Relaxed surfaces of Ba5Zn5In (P-6m2)

Miller indices refer to the conventional cell with roughly a = 6.1 Å, c = 11.2 Å. A slab's termination, or an adsorbate's site, needn't be the most stable one. Unless it was free, the lattice is the bulk crystal's, which may come from another functional.

A (0001) slab (5 Ba, 1 In and 5 Zn atoms), relaxed in RPBE with the first 3 atoms held:
11
Lattice="6.2165 0 0 -3.1082 5.3836 0 0 0 25.5187" pbc="T T F"
Zn 0 0 11.572
Ba 0 3.589 11.658
Ba 3.108 1.795 13.228
Ba 0 3.589 7.716
Zn 0 0 8.214
Zn 1.791 1.034 9.827
Zn 4.426 1.034 9.827
Zn 3.108 3.316 9.827
Ba 0 0 15.222
In 0 3.589 15.784
Ba 3.108 1.795 17.542

A (0001) slab with N added as an adsorbate (5 Ba, 1 In, 1 N and 5 Zn atoms), relaxed in RPBE with the first 8 atoms held:
12
Lattice="6.2165 0 0 -3.1082 5.3836 0 0 0 25.5187" pbc="T T F"
Ba 0 3.589 6.466
Zn 0 0 6.964
Zn 1.791 1.034 8.577
Zn 4.426 1.034 8.577
Zn 3.108 3.316 8.577
Zn 0 0 10.322
Ba 0 3.589 10.408
Ba 3.108 1.795 11.978
Ba -2.981 5.201 13.871
N 2.126 2.767 14.121
In 0.066 3.542 14.312
Ba 3.015 1.879 16.145

A (0001) slab with N added as an adsorbate (5 Ba, 1 In, 1 N and 5 Zn atoms), relaxed in RPBE with the first 8 atoms held:
12
Lattice="6.2165 0 0 -3.1082 5.3836 0 0 0 25.5187" pbc="T T F"
Ba 0 3.589 6.466
Zn 0 0 6.964
Zn 1.791 1.034 8.577
Zn 4.426 1.034 8.577
Zn 3.108 3.316 8.577
Zn 0 0 10.322
Ba 0 3.589 10.408
Ba 3.108 1.795 11.978
Ba 3.009 5.326 13.848
N 4.367 2.522 14.054
In 0.039 3.612 14.297
Ba 3.325 1.92 16.108

A (0001) slab (5 Ba, 1 In and 5 Zn atoms), relaxed in r2SCAN with the first 3 atoms held:
11
Lattice="6.0641 0 0 -3.032 5.2516 0 0 0 25.3225" pbc="T T F"
Zn 0 0 11.347
Ba 0 3.501 11.6
Ba 3.032 1.751 13.134
Ba 0 3.501 7.695
Zn 0 0 8.34
Zn 1.778 1.027 9.774
Zn 4.286 1.027 9.774
Zn 3.032 3.198 9.774
Ba 0 0 15.042
In 0 3.501 15.567
Ba 3.032 1.751 17.329

A (0001) slab (10 Ba, 2 In and 10 Zn atoms), relaxed in r2SCAN with the first 12 atoms held:
22
Lattice="6.0641 0 0 0 10.5033 0 0 0 26.8569" pbc="T T F"
Zn 1.755 1.013 11.284
Zn 4.309 1.013 11.284
Zn 3.032 3.225 11.284
Zn 1.277 6.265 11.284
Zn 4.787 6.265 11.284
Zn 0 8.477 11.284
Zn 0 0 12.882
Zn 3.032 5.252 12.882
Ba 0 3.501 13.134
Ba 3.032 8.753 13.134
Ba 3.032 1.751 14.668
Ba 0 7.002 14.668
Ba 0 6.949 8.282
Ba 0 3.169 9.275
Ba 3.032 9.188 9.257
Zn 3.032 5.413 9.665
Zn 0 10.373 9.729
In 3.032 8.915 16.614
Ba 0 10.341 16.637
In 0 3.284 16.887
Ba 3.032 5.42 17.093
Ba 3.032 1.557 18.72

A (10-10) slab (10 Ba, 2 In and 10 Zn atoms), relaxed in r2SCAN with the first 8 atoms held:
22
Lattice="6.0641 0 0 0 11.0569 0 0 0 24.8286" pbc="T T F"
In 0 0 11.401
Ba 0 3.679 11.401
Ba 0 7.378 11.401
Zn 3.032 5.528 11.677
Ba 3.032 2.144 13.152
Ba 3.032 8.913 13.152
Zn 1.755 5.528 13.889
Zn 4.309 5.528 13.889
Ba 0 2.796 7.775
Ba 0 8.261 7.775
Zn 1.564 5.528 9.077
Zn 4.5 5.528 9.077
Ba 3.032 0 9.529
Zn 3.032 3.548 9.589
Zn 3.032 7.509 9.589
Zn 0 3.597 14.677
Zn 0 7.46 14.677
Ba 0 0 15.135
In 3.032 0 16.19
Zn 0 5.528 16.201
Ba 3.032 3.498 16.741
Ba 3.032 7.559 16.741

A (10-11) slab (15 Ba, 3 In and 15 Zn atoms), relaxed in r2SCAN with the first 11 atoms held:
33
Lattice="6.0641 0 0 3.032 12.2407 0 0 0 29.1083" pbc="T T F"
Ba 6.064 10.422 12.644
Zn 3.032 1.871 12.764
Ba 6.064 3.661 13.308
Ba 3.032 7.735 13.305
Zn 1.755 0.922 14.762
Zn 4.309 0.922 14.762
In 6.064 6.983 14.886
Zn 3.032 11.285 14.992
Ba 3.032 4.296 15.548
Zn 6.064 1.931 16.362
Ba 6.064 10.306 16.465
Ba 6.064 0.957 8.14
Ba 3.032 5.532 8.475
Ba 6.064 9.953 8.482
Zn 6.064 4.111 9.083
In 3.032 9.083 10.079
Zn 3.032 0.786 10.176
Zn 1.696 2.923 10.421
Zn 4.369 2.923 10.421
Ba 6.064 6.649 11.087
Ba 6.064 0.128 11.786
Zn 3.032 4.548 11.887
Ba 3.032 8.077 17.357
Zn 3.032 11.895 17.542
Ba 3.032 1.456 18.104
Ba 6.064 5.433 18.291
Zn 6.064 8.926 19.534
Zn 4.262 10.727 19.476
Zn 7.866 10.727 19.476
In 3.032 4.647 19.634
Ba 6.064 1.638 20.731
Zn 6.064 11.796 20.801
Ba 3.032 8.001 21.244

A (11-20) slab (20 Ba, 4 In and 20 Zn atoms), relaxed in r2SCAN with the first 20 atoms held:
44
Lattice="10.5033 0 0 0 11.0569 0 0 0 27.4503" pbc="T T F"
Ba 0 0 12.209
In 3.501 0 12.209
Ba 7.002 2.144 12.209
Ba 3.501 3.679 12.209
Zn 0 3.931 12.209
Zn 8.477 5.528 12.209
Zn 0 7.126 12.209
Ba 3.501 7.378 12.209
Ba 7.002 8.913 12.209
Zn 6.265 5.528 13.486
Zn 1.013 5.528 13.964
Ba 5.252 0 15.241
In 8.753 0 15.241
Ba 1.751 2.144 15.241
Ba 8.753 3.679 15.241
Zn 5.252 3.931 15.241
Zn 3.225 5.528 15.241
Zn 5.252 7.126 15.241
Ba 8.753 7.378 15.241
Ba 1.751 8.913 15.241
Zn 0.774 5.528 8.106
Ba 8.49 3.571 8.943
Ba 8.49 7.486 8.943
Ba 5.422 0 8.999
Ba 1.698 2.233 9.188
Zn 3.091 5.528 9.167
Ba 1.698 8.824 9.188
In 8.889 0 9.305
Zn 5.086 4.011 9.373
Zn 5.086 7.046 9.373
Zn 0.879 5.528 10.532
Zn 6.364 5.528 10.925
Zn 1.112 5.528 16.525
Zn 6.131 5.528 16.919
In 3.638 0 18.146
Zn 10.337 4.011 18.077
Zn 10.337 7.046 18.077
Ba 6.95 2.233 18.262
Zn 8.343 5.528 18.283
Ba 6.95 8.824 18.262
Ba 0.17 0 18.451
Ba 3.238 3.571 18.507
Ba 3.238 7.486 18.507
Zn 6.025 5.528 19.344
